Relaxed surfaces of Co2Pt6B (Fm-3m)

Miller indices refer to the conventional cell with roughly a = 7.9 Å. A slab's termination, or an adsorbate's site, needn't be the most stable one. Unless it was free, the lattice is the bulk crystal's, which may come from another functional.

A (111) slab (4 B, 8 Co and 24 Pt atoms), relaxed in r2SCAN:
36
Lattice="5.6699 0 0 -2.835 4.9103 0 0 0 30.3496" pbc="T T F"
Pt -1.336 2.502 7.114
Pt 1.336 2.502 7.114
Pt 0 4.817 7.114
Co 0 0 7.275
B 2.835 1.637 8.215
Co 0 3.274 9.358
Pt 1.383 0.799 9.485
Pt 4.287 0.799 9.485
Pt 2.835 3.313 9.485
Pt 0 1.588 11.705
Co 2.835 1.637 11.745
Pt -1.46 4.116 11.705
Pt 1.46 4.116 11.705
B 0 3.274 12.884
Co 0 0 14.021
Pt 2.835 0.052 14.062
Pt 1.462 2.429 14.062
Pt 4.208 2.429 14.062
Pt 1.462 0.844 16.288
Pt 4.208 0.844 16.288
Pt 2.835 3.222 16.288
Co 0 3.274 16.328
B 0 0 17.466
Co 2.835 1.637 18.605
Pt 0 1.685 18.645
Pt -1.375 4.068 18.645
Pt 1.375 4.068 18.645
Pt -1.383 2.475 20.864
Pt 1.383 2.475 20.864
Pt 0 4.871 20.864
Co 0 0 20.992
B 2.835 1.637 22.135
Co 0 3.274 23.074
Pt 1.336 0.771 23.236
Pt 4.334 0.771 23.236
Pt 2.835 3.367 23.236

A (311) slab (6 B, 12 Co and 36 Pt atoms), relaxed in r2SCAN:
54
Lattice="5.6699 0 0 2.835 9.3249 0 0 0 27.5529" pbc="T T F"
Co 5.67 8.208 7.406
Pt 2.835 8.513 7.39
Pt 2.835 1.352 7.543
Pt 1.492 3.634 7.484
Pt 4.178 3.634 7.484
B 5.67 5.072 7.596
Co 5.67 1.576 8.225
Pt 4.233 6.348 8.37
Pt 7.107 6.348 8.37
B 2.835 1.201 9.525
Pt 4.251 8.902 9.639
Pt 7.089 8.902 9.639
Pt 5.67 4.227 9.68
Co 2.835 4.253 9.657
Pt 2.835 6.812 10.725
Pt 1.407 2.119 10.776
Pt 4.262 2.119 10.776
Co 5.67 6.799 10.775
Co 5.67 0.04 11.961
Pt 4.291 4.629 11.954
Pt 7.049 4.629 11.954
Pt 5.67 9.32 11.971
B 2.835 5.975 12.583
Co 2.835 2.521 13.133
Pt 5.67 2.622 13.136
Pt 4.308 7.262 13.225
Pt 7.032 7.262 13.225
Pt 1.472 0.418 14.329
Pt 4.197 0.418 14.329
Pt 2.835 5.057 14.417
Co 5.67 5.158 14.42
B 5.67 1.706 14.97
Pt 1.456 3.051 15.599
Pt 4.214 3.051 15.599
Co 2.835 7.64 15.592
Pt 5.67 7.685 15.582
Co 2.835 0.881 16.778
Pt 5.67 0.868 16.827
Pt 4.243 5.562 16.777
Pt 7.097 5.562 16.777
Co 5.67 3.427 17.896
Pt 2.835 3.454 17.872
Pt 4.251 8.104 17.914
Pt 7.089 8.104 17.914
B 5.67 6.481 18.027
Pt 1.398 1.333 19.183
Pt 4.272 1.333 19.183
Co 2.835 6.105 19.327
B 2.835 2.609 19.957
Pt 5.67 6.329 20.009
Pt 1.343 4.047 20.069
Pt 4.327 4.047 20.069
Co 5.67 8.798 20.147
Pt 2.835 8.492 20.163

A (100) slab (6 B, 12 Co and 36 Pt atoms), relaxed in r2SCAN with the first 18 atoms held:
54
Lattice="5.6699 0 0 0 11.2756 0 0 0 24.2771" pbc="T T F"
Pt 2.835 2.831 11.108
Pt 2.835 8.469 11.108
Pt 0 0.02 11.229
Co 2.835 0.019 11.166
Co 0 2.832 11.17
Pt 0 5.658 11.229
Co 2.835 5.657 11.166
Co 0 8.47 11.17
Pt 1.373 1.401 13.165
Pt 4.297 1.401 13.165
B 2.835 2.851 13.167
Pt 1.373 4.302 13.169
Pt 4.297 4.302 13.169
Pt 1.373 7.038 13.165
Pt 4.297 7.038 13.165
B 2.835 8.489 13.167
Pt 1.373 9.939 13.169
Pt 4.297 9.939 13.169
Pt 0 5.621 7.094
Pt 0 11.259 7.094
Co 2.835 0.013 7.33
Co 0 2.852 7.326
Pt 2.835 2.89 7.278
Co 2.835 5.651 7.33
Co 0 8.49 7.326
Pt 2.835 8.527 7.278
B 0 0.024 9.095
B 0 5.662 9.095
Pt 1.462 1.473 9.163
Pt 4.208 1.473 9.163
Pt 1.46 4.21 9.195
Pt 4.21 4.21 9.195
Pt 1.462 7.11 9.163
Pt 4.208 7.11 9.163
Pt 1.46 9.848 9.195
Pt 4.21 9.848 9.195
Pt 0 0.038 15.107
Pt 0 5.676 15.107
Co 2.835 0.04 15.205
Co 0 2.871 15.201
Pt 2.835 2.864 15.214
Co 2.835 5.677 15.205
Co 0 8.509 15.201
Pt 2.835 8.501 15.214
Pt 1.443 1.483 17.068
Pt 4.227 1.483 17.068
Pt 1.445 4.25 17.073
Pt 4.225 4.25 17.073
Pt 1.443 7.12 17.068
Pt 4.227 7.12 17.068
Pt 1.445 9.888 17.073
Pt 4.225 9.888 17.073
B 0 0.048 17.412
B 0 5.685 17.412

A (331) slab (6 B, 12 Co and 36 Pt atoms), relaxed in r2SCAN:
54
Lattice="5.6699 0 0 2.835 12.2984 0 0 0 24.3334" pbc="T T F"
Pt 4.311 9.51 7.329
Pt 7.024 9.512 7.329
B 5.669 1.373 7.538
Pt 5.667 3.422 7.474
Co 2.835 3.528 7.567
Pt 1.366 5.698 7.676
Pt 4.303 5.701 7.68
Pt 2.836 11.724 8.036
Co 5.667 11.567 8.174
Co 5.669 7.738 8.779
Pt 1.491 1.614 8.95
Pt 2.831 7.747 8.875
Pt 4.179 1.611 8.951
B 2.832 5.623 9.128
Pt 4.182 9.897 9.908
Pt 7.158 9.903 9.908
Co 5.671 3.879 9.975
Pt 2.838 3.787 10.122
Pt 1.414 6.087 10.748
Pt 4.263 6.089 10.74
Co 2.835 12.231 10.741
Pt 5.667 12.252 10.695
B 5.67 10.204 11.281
Pt 1.462 2.071 11.712
Pt 4.207 2.067 11.713
Co 2.835 8.25 11.666
Pt 5.672 8.191 11.777
Pt 5.668 4.583 12.555
Pt 4.208 10.703 12.621
Pt 7.133 10.707 12.62
Co 2.835 4.524 12.666
B 5.67 2.57 13.051
Co 2.835 0.543 13.591
Pt 5.673 0.522 13.637
Pt 4.256 6.687 13.584
Pt 7.077 6.685 13.592
Pt 2.833 8.987 14.21
Pt 1.488 2.877 14.424
Pt 4.182 2.871 14.425
Co 5.668 8.895 14.357
B 2.838 7.151 15.204
Pt 4.179 11.16 15.383
Pt 7.161 11.163 15.381
Pt 2.839 5.027 15.457
Co 5.671 5.036 15.553
Co 5.673 1.207 16.159
Pt 2.834 1.05 16.297
Pt 4.304 7.076 16.656
Pt 7.037 7.072 16.653
Co 2.835 9.245 16.765
B 5.67 11.401 16.795
Pt 5.673 9.352 16.859
Pt 1.359 3.264 17.004
Pt 4.316 3.262 17.003
